Relaxed structures from a DFT study of the reaction Hf(NMe2)4 → Hf(NMe2)3* + NMe2* (dissociative adsorption) on bare AlN(10-10)

They can include metastable forms and reference structures, such as a clean host or a free molecule. Learned potentials proposed many of the starting structures, and made any amorphous part.

A slab (48 Al and 48 N atoms), relaxed in r2SCAN+rVV10 with the first 48 atoms held:
96
Lattice="10.556 0 0 -4.6852 8.7729 0 0 0 30" pbc="T T F"
N 8.3 0.931 6.001
N 0.482 2.393 6
N 3.22 3.856 6
N 5.958 5.318 6
N -1.861 6.78 6
N 0.877 8.242 6
Al 1.306 0.851 6.201
Al 4.044 2.313 6.201
Al 6.782 3.775 6.202
Al -1.037 5.237 6.201
Al 1.701 6.699 6.201
Al 4.439 8.161 6.201
Al 6.656 0.716 6.763
N 3.024 0.928 6.84
Al -1.162 2.178 6.763
N 5.762 2.39 6.84
Al 1.576 3.64 6.763
N -2.057 3.853 6.84
Al 4.313 5.102 6.763
N 0.681 5.315 6.84
Al -3.505 6.564 6.763
N 3.419 6.777 6.84
Al -0.767 8.026 6.763
N -4.399 8.239 6.84
N 6.92 0.221 8.64
N -0.898 1.683 8.64
N 1.84 3.146 8.64
N 4.577 4.608 8.64
N -3.241 6.07 8.64
N -0.503 7.532 8.64
Al -0.009 0.019 8.68
Al 2.728 1.482 8.68
Al 5.466 2.944 8.681
Al -2.352 4.406 8.681
Al 0.386 5.868 8.68
Al 3.124 7.33 8.68
Al 5.277 0.003 9.512
N 1.644 0.218 9.535
Al 8.015 1.465 9.512
N 4.381 1.68 9.535
Al 0.197 2.927 9.512
N 7.119 3.143 9.536
Al 2.934 4.389 9.512
N -0.699 4.605 9.535
Al 5.673 5.851 9.512
N 2.039 6.067 9.535
Al -2.146 7.314 9.512
N 4.777 7.529 9.535
Al 1.368 0.734 11.346
N 8.29 0.949 11.323
Al 4.106 2.196 11.346
N 0.472 2.411 11.323
Al 6.844 3.658 11.347
N 3.21 3.873 11.323
Al -0.975 5.121 11.346
N 5.948 5.336 11.323
Al 1.763 6.583 11.346
N -1.87 6.798 11.323
Al 4.501 8.045 11.346
N 0.867 8.26 11.323
Al 6.637 0.751 12.176
N 3.011 0.952 12.217
Al -1.181 2.213 12.176
N 5.749 2.414 12.217
Al 1.557 3.675 12.176
N -2.069 3.876 12.217
Al 4.294 5.137 12.176
N 0.668 5.339 12.217
Al -3.523 6.599 12.177
N 3.406 6.801 12.217
Al -0.786 8.062 12.176
N -4.412 8.263 12.217
N 6.933 0.198 14.015
N -0.885 1.66 14.015
N 1.852 3.122 14.015
N 4.59 4.584 14.016
N -3.228 6.046 14.015
N -0.49 7.508 14.015
Al 2.746 1.447 14.095
Al 5.484 2.91 14.095
Al -2.334 4.372 14.094
Al 0.404 5.834 14.095
Al 3.141 7.296 14.094
Al -4.677 8.758 14.094
Al 5.215 0.12 14.654
Al 7.953 1.582 14.654
Al 0.134 3.044 14.654
Al 2.872 4.507 14.654
Al 5.61 5.969 14.654
Al -2.208 7.431 14.654
N 1.653 0.2 14.857
N 4.391 1.662 14.857
N 7.129 3.124 14.857
N -0.689 4.587 14.857
N 2.048 6.049 14.857
N 4.786 7.511 14.857

A slab (48 Al, 8 C, 24 H, 1 Hf and 52 N atoms), relaxed in r2SCAN+rVV10 with the first 48 atoms held:
133
Lattice="10.556 0 0 -4.6852 8.7729 0 0 0 30" pbc="T T F"
N 8.3 0.931 6.001
N 0.482 2.393 6
N 3.22 3.856 6
N 5.958 5.318 6
N -1.861 6.78 6
N 0.877 8.242 6
Al 1.306 0.851 6.201
Al 4.044 2.313 6.201
Al 6.782 3.775 6.202
Al -1.037 5.237 6.201
Al 1.701 6.699 6.201
Al 4.439 8.161 6.201
Al 6.656 0.716 6.763
N 3.024 0.928 6.84
Al -1.162 2.178 6.763
N 5.762 2.39 6.84
Al 1.576 3.64 6.763
N -2.057 3.853 6.84
Al 4.313 5.102 6.763
N 0.681 5.315 6.84
Al -3.505 6.564 6.763
N 3.419 6.777 6.84
Al -0.767 8.026 6.763
N -4.399 8.239 6.84
N 6.92 0.221 8.64
N -0.898 1.683 8.64
N 1.84 3.146 8.64
N 4.577 4.608 8.64
N -3.241 6.07 8.64
N -0.503 7.532 8.64
Al -0.009 0.019 8.68
Al 2.728 1.482 8.68
Al 5.466 2.944 8.681
Al -2.352 4.406 8.681
Al 0.386 5.868 8.68
Al 3.124 7.33 8.68
Al 5.277 0.003 9.512
N 1.644 0.218 9.535
Al 8.015 1.465 9.512
N 4.381 1.68 9.535
Al 0.197 2.927 9.512
N 7.119 3.143 9.536
Al 2.934 4.389 9.512
N -0.699 4.605 9.535
Al 5.673 5.851 9.512
N 2.039 6.067 9.535
Al -2.146 7.314 9.512
N 4.777 7.529 9.535
Al 1.375 0.737 11.349
N 8.297 0.947 11.311
Al 4.086 2.205 11.311
N 0.479 2.423 11.327
Al 6.846 3.68 11.314
N 3.217 3.886 11.327
N 5.939 5.337 11.328
Al 1.756 6.576 11.345
N -1.876 6.805 11.346
Al 4.508 8.042 11.344
N 0.86 8.248 11.307
Al -0.986 5.125 11.364
N 5.765 2.391 12.135
Al 6.646 0.705 12.156
N 3.036 0.958 12.223
Al -1.175 2.2 12.171
Al 1.567 3.7 12.2
Al 4.286 5.16 12.23
N 0.649 5.352 12.235
Al 7.015 6.595 12.213
N 3.399 6.81 12.201
Al -0.76 8.056 12.22
N -4.409 8.275 12.22
N 8.459 3.855 12.255
Al 5.452 2.946 13.847
N 6.914 0.205 13.956
Al 2.737 1.473 14.048
N 9.65 1.674 14.025
N 1.847 3.132 13.997
N 4.597 4.593 14.045
N 7.32 6.039 14.028
Al 8.195 4.379 14.11
Al 0.421 5.862 14.127
Al 3.147 7.274 14.069
N -0.456 7.578 14.09
Al 5.872 8.741 14.096
Al 7.944 1.517 14.639
Al 0.144 3.052 14.631
Al -2.197 7.421 14.652
N 1.671 0.207 14.844
N 4.779 7.515 14.847
Al 5.302 0.15 14.89
N 4.4 1.806 14.883
Al 2.887 4.434 14.889
N -0.708 4.582 14.872
Al 5.642 5.929 14.912
N 2.065 6.041 14.864
N 7.005 3.053 14.986
H 2.535 1.637 16.468
Hf 5.337 2.901 16.575
H -2.452 4.593 16.562
N 5.849 0.487 16.718
H 7.991 0.664 16.698
N 3.151 3.693 16.727
N 6.049 5.234 16.713
H 2.705 7.789 16.808
H 1.236 2.762 16.866
H -2.674 6.323 16.857
C 2.305 2.527 17.045
C 7.181 0.042 17.129
C 7.474 5.313 17.075
H 3.85 0.122 17.323
H 2.853 5.727 17.284
H 4.446 6.491 17.343
H 0.275 7.54 17.604
C 0.185 8.636 17.626
C 2.69 4.736 17.685
C 5.406 6.141 17.696
H 1.606 4.649 17.813
H 6.02 7.041 17.823
H 2.359 2.277 18.111
H 7.512 2.793 18.071
H 7.316 0.121 18.213
H 7.605 5.188 18.154
N 5.465 2.807 18.622
H 5.011 0.201 18.658
H 3.169 4.635 18.661
H 5.299 5.648 18.669
C 6.871 2.752 18.966
H 7.131 1.824 19.497
H 3.598 2.649 19.566
H 7.175 3.593 19.606
C 4.658 2.683 19.807
H 4.9 1.77 20.376
H 4.816 3.531 20.493

A slab (48 Al, 8 C, 24 H, 1 Hf and 52 N atoms), relaxed in r2SCAN+rVV10 with the first 48 atoms held:
133
Lattice="10.556 0 0 -4.6852 8.7729 0 0 0 30" pbc="T T F"
N 8.3 0.931 6.001
N 0.482 2.393 6
N 3.22 3.856 6
N 5.958 5.318 6
N -1.861 6.78 6
N 0.877 8.242 6
Al 1.306 0.851 6.201
Al 4.044 2.313 6.201
Al 6.782 3.775 6.202
Al -1.037 5.237 6.201
Al 1.701 6.699 6.201
Al 4.439 8.161 6.201
Al 6.656 0.716 6.763
N 3.024 0.928 6.84
Al -1.162 2.178 6.763
N 5.762 2.39 6.84
Al 1.576 3.64 6.763
N -2.057 3.853 6.84
Al 4.313 5.102 6.763
N 0.681 5.315 6.84
Al -3.505 6.564 6.763
N 3.419 6.777 6.84
Al -0.767 8.026 6.763
N -4.399 8.239 6.84
N 6.92 0.221 8.64
N -0.898 1.683 8.64
N 1.84 3.146 8.64
N 4.577 4.608 8.64
N -3.241 6.07 8.64
N -0.503 7.532 8.64
Al -0.009 0.019 8.68
Al 2.728 1.482 8.68
Al 5.466 2.944 8.681
Al -2.352 4.406 8.681
Al 0.386 5.868 8.68
Al 3.124 7.33 8.68
Al 5.277 0.003 9.512
N 1.644 0.218 9.535
Al 8.015 1.465 9.512
N 4.381 1.68 9.535
Al 0.197 2.927 9.512
N 7.119 3.143 9.536
Al 2.934 4.389 9.512
N -0.699 4.605 9.535
Al 5.673 5.851 9.512
N 2.039 6.067 9.535
Al -2.146 7.314 9.512
N 4.777 7.529 9.535
N 8.284 0.952 11.313
Al 4.091 2.198 11.341
N 0.48 2.412 11.327
Al 6.844 3.671 11.342
N 3.215 3.88 11.326
Al -0.973 5.136 11.347
N 5.951 5.339 11.322
Al 1.755 6.581 11.32
N -1.872 6.812 11.337
Al 4.503 8.054 11.318
N 0.864 8.254 11.315
Al 1.363 0.722 11.366
Al 6.605 0.772 12.153
N 3.006 0.949 12.224
Al -1.178 2.212 12.16
N 5.733 2.434 12.196
Al 1.578 3.673 12.196
N -2.059 3.881 12.213
Al 4.325 5.104 12.228
N 0.683 5.347 12.23
Al 7.023 6.592 12.208
N 3.425 6.777 12.159
Al -0.772 8.069 12.224
N 6.103 8.251 12.261
N 6.944 0.214 13.93
Al 3.122 7.331 13.879
N 9.662 1.638 14.016
N 1.853 3.13 14.018
N -3.247 6.089 14.017
Al 2.763 1.438 14.101
Al 5.453 2.905 14.072
Al -2.338 4.413 14.075
N 4.591 4.61 14.064
Al 0.401 5.85 14.073
N -0.468 7.526 14.064
Al 5.841 8.725 14.131
Al 7.924 1.612 14.563
Al 0.136 3.03 14.628
Al -2.201 7.441 14.695
N 7.119 3.148 14.802
Al 5.314 0.071 14.885
N 1.619 0.213 14.86
N 4.408 1.639 14.863
Al 2.921 4.388 14.856
N -0.676 4.589 14.854
N 2.099 6.097 14.86
Al 5.71 5.833 14.966
N 4.618 7.466 15.05
Hf 3.199 6.752 16.576
N 1.41 8.248 16.63
N 2.918 4.467 16.786
H 0.811 4.84 16.802
N 6.122 5.746 16.806
H -2.596 6.826 16.786
H -4.052 7.844 16.8
H -0.066 6.738 16.862
H 7.443 1.093 17.007
H 4.758 3.497 17.043
H 6.53 3.669 17.046
H 1.281 3.175 17.177
C -3.659 6.905 17.177
H 5.746 1.47 17.299
C 1.561 4.236 17.31
C 6.497 0.677 17.387
H 7.872 4.709 17.384
C 0.306 7.621 17.388
C 6.779 4.626 17.488
H -0.53 8.325 17.508
C 3.826 3.627 17.571
H 3.392 2.627 17.695
H 4.787 8.325 17.906
H -3.51 6.977 18.263
H 6.656 0.438 18.443
H 1.517 4.423 18.387
H 0.631 7.32 18.391
H 4.02 4.064 18.557
H 6.541 4.63 18.562
N 3.321 6.976 18.619
C 4.362 7.957 18.853
H 8.671 0.069 19.39
H 5.202 7.544 19.429
H 1.945 5.83 19.715
C 2.754 6.544 19.869
H 2.345 7.389 20.447
H 3.509 6.06 20.509

A slab (48 Al, 8 C, 24 H, 1 Hf and 52 N atoms), relaxed in r2SCAN+rVV10 with the first 48 atoms held:
133
Lattice="10.556 0 0 -4.6852 8.7729 0 0 0 30" pbc="T T F"
N 8.3 0.931 6.001
N 0.482 2.393 6
N 3.22 3.856 6
N 5.958 5.318 6
N -1.861 6.78 6
N 0.877 8.242 6
Al 1.306 0.851 6.201
Al 4.044 2.313 6.201
Al 6.782 3.775 6.202
Al -1.037 5.237 6.201
Al 1.701 6.699 6.201
Al 4.439 8.161 6.201
Al 6.656 0.716 6.763
N 3.024 0.928 6.84
Al -1.162 2.178 6.763
N 5.762 2.39 6.84
Al 1.576 3.64 6.763
N -2.057 3.853 6.84
Al 4.313 5.102 6.763
N 0.681 5.315 6.84
Al -3.505 6.564 6.763
N 3.419 6.777 6.84
Al -0.767 8.026 6.763
N -4.399 8.239 6.84
N 6.92 0.221 8.64
N -0.898 1.683 8.64
N 1.84 3.146 8.64
N 4.577 4.608 8.64
N -3.241 6.07 8.64
N -0.503 7.532 8.64
Al -0.009 0.019 8.68
Al 2.728 1.482 8.68
Al 5.466 2.944 8.681
Al -2.352 4.406 8.681
Al 0.386 5.868 8.68
Al 3.124 7.33 8.68
Al 5.277 0.003 9.512
N 1.644 0.218 9.535
Al 8.015 1.465 9.512
N 4.381 1.68 9.535
Al 0.197 2.927 9.512
N 7.119 3.143 9.536
Al 2.934 4.389 9.512
N -0.699 4.605 9.535
Al 5.673 5.851 9.512
N 2.039 6.067 9.535
Al -2.146 7.314 9.512
N 4.777 7.529 9.535
Al 1.375 0.737 11.349
N 8.297 0.947 11.311
Al 4.086 2.206 11.312
N 0.479 2.423 11.327
Al 6.846 3.679 11.314
N 3.217 3.886 11.327
N 5.939 5.337 11.328
Al 1.756 6.576 11.345
N -1.876 6.805 11.345
Al 4.507 8.042 11.345
N 0.86 8.248 11.307
Al -0.986 5.125 11.364
N 5.765 2.391 12.135
Al 6.646 0.704 12.155
N 3.036 0.958 12.222
Al -1.175 2.2 12.17
Al 1.567 3.7 12.201
Al 4.286 5.161 12.23
N 0.649 5.352 12.235
Al 7.015 6.595 12.213
N 3.398 6.81 12.202
Al -0.76 8.056 12.22
N -4.409 8.275 12.22
N 8.459 3.855 12.255
Al 5.451 2.946 13.847
N 6.914 0.205 13.956
Al 2.737 1.472 14.048
N 9.651 1.674 14.024
N 1.848 3.132 13.997
N 4.598 4.594 14.044
N 7.32 6.039 14.026
Al 8.195 4.379 14.109
Al 0.421 5.861 14.126
Al 3.148 7.273 14.072
N -0.456 7.577 14.089
Al 5.873 8.74 14.096
Al 7.944 1.518 14.636
Al 0.145 3.053 14.631
Al -2.197 7.42 14.653
N 1.672 0.206 14.844
N 4.779 7.515 14.847
Al 5.303 0.147 14.889
N 4.401 1.804 14.881
Al 2.889 4.434 14.89
N -0.708 4.582 14.87
Al 5.643 5.93 14.913
N 2.065 6.04 14.865
N 7.004 3.052 14.989
H 2.531 1.64 16.471
Hf 5.343 2.894 16.574
H -2.445 4.593 16.555
N 5.836 0.483 16.719
H 7.978 0.654 16.73
N 3.158 3.692 16.727
N 6.057 5.238 16.712
H -2.663 6.326 16.836
H 2.683 7.783 16.849
H 1.238 2.77 16.877
C 2.308 2.53 17.049
C 7.484 5.318 17.064
C 7.16 0.04 17.155
H 3.828 0.102 17.281
H 2.882 5.727 17.29
H 4.463 6.505 17.349
H 0.261 7.535 17.599
C 0.158 8.629 17.61
C 2.706 4.737 17.686
C 5.421 6.145 17.699
H 1.62 4.663 17.81
H 6.041 7.04 17.83
H 2.366 2.28 18.115
H 7.537 2.818 18.079
H 7.623 5.204 18.144
H 7.277 0.128 18.24
H 4.957 0.203 18.643
N 5.487 2.803 18.622
H 3.179 4.626 18.664
H 5.311 5.65 18.671
C 6.893 2.776 18.972
H 7.167 1.858 19.514
H 3.621 2.602 19.561
H 7.18 3.629 19.605
C 4.679 2.673 19.806
H 4.946 1.778 20.391
H 4.806 3.536 20.479

A slab (48 Al, 8 C, 24 H, 1 Hf and 52 N atoms), relaxed in r2SCAN+rVV10 with the first 48 atoms held:
133
Lattice="10.556 0 0 -4.6852 8.7729 0 0 0 30" pbc="T T F"
N 8.3 0.931 6.001
N 0.482 2.393 6
N 3.22 3.856 6
N 5.958 5.318 6
N -1.861 6.78 6
N 0.877 8.242 6
Al 1.306 0.851 6.201
Al 4.044 2.313 6.201
Al 6.782 3.775 6.202
Al -1.037 5.237 6.201
Al 1.701 6.699 6.201
Al 4.439 8.161 6.201
Al 6.656 0.716 6.763
N 3.024 0.928 6.84
Al -1.162 2.178 6.763
N 5.762 2.39 6.84
Al 1.576 3.64 6.763
N -2.057 3.852 6.84
Al 4.313 5.102 6.763
N 0.681 5.315 6.84
Al -3.505 6.564 6.763
N 3.419 6.777 6.84
Al -0.767 8.026 6.763
N -4.399 8.239 6.84
N 6.92 0.221 8.64
N -0.898 1.683 8.64
N 1.84 3.146 8.64
N 4.577 4.608 8.64
N -3.241 6.07 8.64
N -0.503 7.532 8.64
Al -0.01 0.019 8.68
Al 2.728 1.482 8.68
Al 5.466 2.944 8.681
Al -2.352 4.406 8.681
Al 0.386 5.868 8.68
Al 3.124 7.33 8.68
Al 5.277 0.003 9.512
N 1.644 0.218 9.535
Al 8.015 1.465 9.512
N 4.381 1.68 9.535
Al 0.197 2.927 9.512
N 7.119 3.143 9.536
Al 2.934 4.389 9.512
N -0.699 4.605 9.535
Al 5.673 5.851 9.512
N 2.038 6.067 9.535
Al -2.146 7.314 9.512
N 4.776 7.529 9.535
Al 1.349 0.743 11.311
N 8.297 0.961 11.328
Al 4.109 2.217 11.313
N 0.479 2.424 11.327
N 3.201 3.875 11.328
Al -0.982 5.114 11.345
N 5.942 5.343 11.346
Al 1.77 6.58 11.344
N -1.878 6.786 11.307
Al 4.508 8.048 11.349
N 0.874 8.258 11.311
Al 6.832 3.663 11.364
N 3.027 0.929 12.135
Al 6.643 0.738 12.171
Al -1.171 2.238 12.201
Al 1.548 3.698 12.23
N 8.467 3.89 12.236
Al 4.277 5.133 12.213
N 0.661 5.348 12.201
Al -3.497 6.595 12.22
N 3.409 6.813 12.22
Al -0.777 8.016 12.156
N -4.387 8.269 12.223
N 5.721 2.393 12.256
Al 2.714 1.484 13.846
Al -0.001 0.011 14.048
N 6.912 0.212 14.025
N -0.891 1.671 13.997
N 1.859 3.131 14.044
N 4.582 4.578 14.028
N -0.509 7.516 13.956
Al 5.457 2.918 14.11
Al -2.317 4.4 14.128
Al 0.41 5.812 14.07
N -3.194 6.116 14.09
Al 3.134 7.279 14.096
Al 5.206 0.055 14.639
Al 7.962 1.591 14.631
Al 5.621 5.96 14.65
N 2.041 6.054 14.847
N 4.804 7.519 14.844
N 1.662 0.344 14.882
Al 0.149 2.972 14.89
N 7.109 3.12 14.873
Al 2.904 4.468 14.912
N -0.673 4.58 14.866
Al -2.121 7.461 14.89
N 4.266 1.591 14.988
H 10.358 0.174 16.466
Hf 2.602 1.439 16.573
H 5.366 3.131 16.565
N 0.415 2.229 16.729
N 3.31 3.773 16.712
N -1.572 7.8 16.718
H 0.569 7.979 16.702
H -0.032 6.33 16.811
H 9.058 1.295 16.872
H 5.143 4.861 16.861
C -0.428 1.061 17.046
C 4.735 3.851 17.077
C -0.242 7.356 17.132
H 0.102 4.262 17.283
H 1.701 5.02 17.345
H -3.572 7.439 17.322
H -2.464 6.084 17.607
C -2.552 7.179 17.627
C -0.043 3.27 17.689
C 2.667 4.68 17.692
H -1.124 3.17 17.835
H 3.274 5.586 17.809
H -0.369 0.808 18.111
H 4.782 1.331 18.078
H 4.863 3.725 18.156
H -0.107 7.436 18.215
N 2.734 1.348 18.622
H 0.451 3.179 18.659
H 2.571 4.193 18.67
H -2.412 7.52 18.658
C 4.139 1.291 18.971
H 4.396 0.364 19.505
H 0.865 1.197 19.562
H 4.442 2.133 19.611
C 1.925 1.225 19.806
H 2.161 0.31 20.374
H 2.085 2.071 20.494

A slab (48 Al, 8 C, 24 H, 1 Hf and 52 N atoms), relaxed in r2SCAN+rVV10 with the first 48 atoms held:
133
Lattice="10.556 0 0 -4.6852 8.7729 0 0 0 30" pbc="T T F"
N 8.3 0.931 6.001
N 0.482 2.393 6
N 3.22 3.856 6
N 5.958 5.318 6
N -1.861 6.78 6
N 0.877 8.242 6
Al 1.306 0.851 6.201
Al 4.044 2.313 6.201
Al 6.782 3.775 6.202
Al -1.037 5.237 6.201
Al 1.701 6.699 6.201
Al 4.439 8.161 6.201
Al 6.656 0.716 6.763
N 3.024 0.928 6.84
Al -1.162 2.178 6.763
N 5.762 2.39 6.84
Al 1.576 3.64 6.763
N -2.057 3.852 6.84
Al 4.313 5.102 6.763
N 0.681 5.315 6.84
Al -3.505 6.564 6.763
N 3.419 6.777 6.84
Al -0.767 8.026 6.763
N -4.399 8.239 6.84
N 6.92 0.221 8.64
N -0.898 1.683 8.64
N 1.84 3.146 8.64
N 4.577 4.608 8.64
N -3.241 6.07 8.64
N -0.503 7.532 8.64
Al -0.01 0.019 8.68
Al 2.728 1.482 8.68
Al 5.466 2.944 8.681
Al -2.352 4.406 8.681
Al 0.386 5.868 8.68
Al 3.124 7.33 8.68
Al 5.277 0.003 9.512
N 1.644 0.218 9.535
Al 8.015 1.465 9.512
N 4.381 1.68 9.535
Al 0.197 2.927 9.512
N 7.119 3.143 9.536
Al 2.934 4.389 9.512
N -0.699 4.605 9.535
Al 5.673 5.851 9.512
N 2.038 6.067 9.535
Al -2.146 7.314 9.512
N 4.776 7.529 9.535
N 8.283 0.95 11.334
Al 4.094 2.197 11.311
Al 6.848 3.679 11.323
N 3.221 3.872 11.313
N 5.958 5.357 11.341
Al 1.749 6.582 11.334
N -1.876 6.791 11.302
Al 4.511 8.056 11.349
N 0.864 8.256 11.294
Al 1.37 0.745 11.362
N 0.459 2.414 11.353
Al -0.983 5.112 11.351
Al 6.636 0.692 12.212
N 3.034 0.977 12.242
Al 9.35 2.198 12.227
N 5.763 2.385 12.152
Al 1.586 3.667 12.209
Al 4.273 5.166 12.162
N 0.673 5.306 12.188
Al -3.484 6.622 12.228
N 3.393 6.822 12.199
Al -0.785 8.056 12.155
N -4.402 8.276 12.242
N 8.451 3.874 12.27
Al 5.448 2.931 13.854
N -0.507 7.473 13.864
N 6.846 0.193 14.041
N 4.602 4.6 13.956
Al 0.406 5.816 14.022
Al 0.029 0.008 14.121
Al 2.763 1.453 14.107
N 9.599 1.672 14.084
N 1.903 3.137 14.053
Al -2.345 4.405 14.127
N -3.181 6.097 14.115
Al 3.104 7.304 14.066
Al 5.61 6.014 14.584
Al 0.16 3.022 14.65
N 2.026 6.056 14.83
N 4.761 7.535 14.843
N 1.678 0.232 14.893
Al 7.916 1.44 14.9
Al 2.941 4.499 14.884
N -0.686 4.56 14.862
Al -2.044 7.466 14.913
Al 0.478 8.631 14.883
N 4.517 1.667 15.002
N 6.968 3.181 14.984
Hf 5.651 2.651 16.519
N -0.639 7.839 16.479
N 3.641 3.979 16.644
H 0.309 5.939 16.616
H 2.089 7.978 16.74
N 7.538 1.194 16.76
H 2.176 2.447 16.808
H 2.98 0.797 16.972
H 4.75 5.782 16.999
H 8.741 2.911 17.149
C -0.158 6.679 17.257
C 2.722 8.632 17.346
C 2.56 3.296 17.377
C 3.908 5.212 17.413
H 3.042 5.881 17.377
H 3.699 8.141 17.396
C 3.614 0.065 17.452
H 9.518 1.349 17.488
C 8.57 1.904 17.54
H 1.726 3.99 17.563
H 7.179 4.578 17.569
H -0.996 6.203 17.784
H 4.484 0.564 17.934
H 0.567 6.994 18.019
H -1.639 8.382 18.275
H 2.898 2.93 18.356
H 2.302 8.693 18.36
N 5.908 3.162 18.502
H 4.143 4.973 18.454
H 8.28 1.984 18.593
C 6.808 4.299 18.571
H 6.313 5.192 18.981
H 7.7 4.099 19.182
H 4.742 1.945 19.744
C 5.42 2.799 19.807
H 4.874 3.625 20.291
H 6.242 2.523 20.485
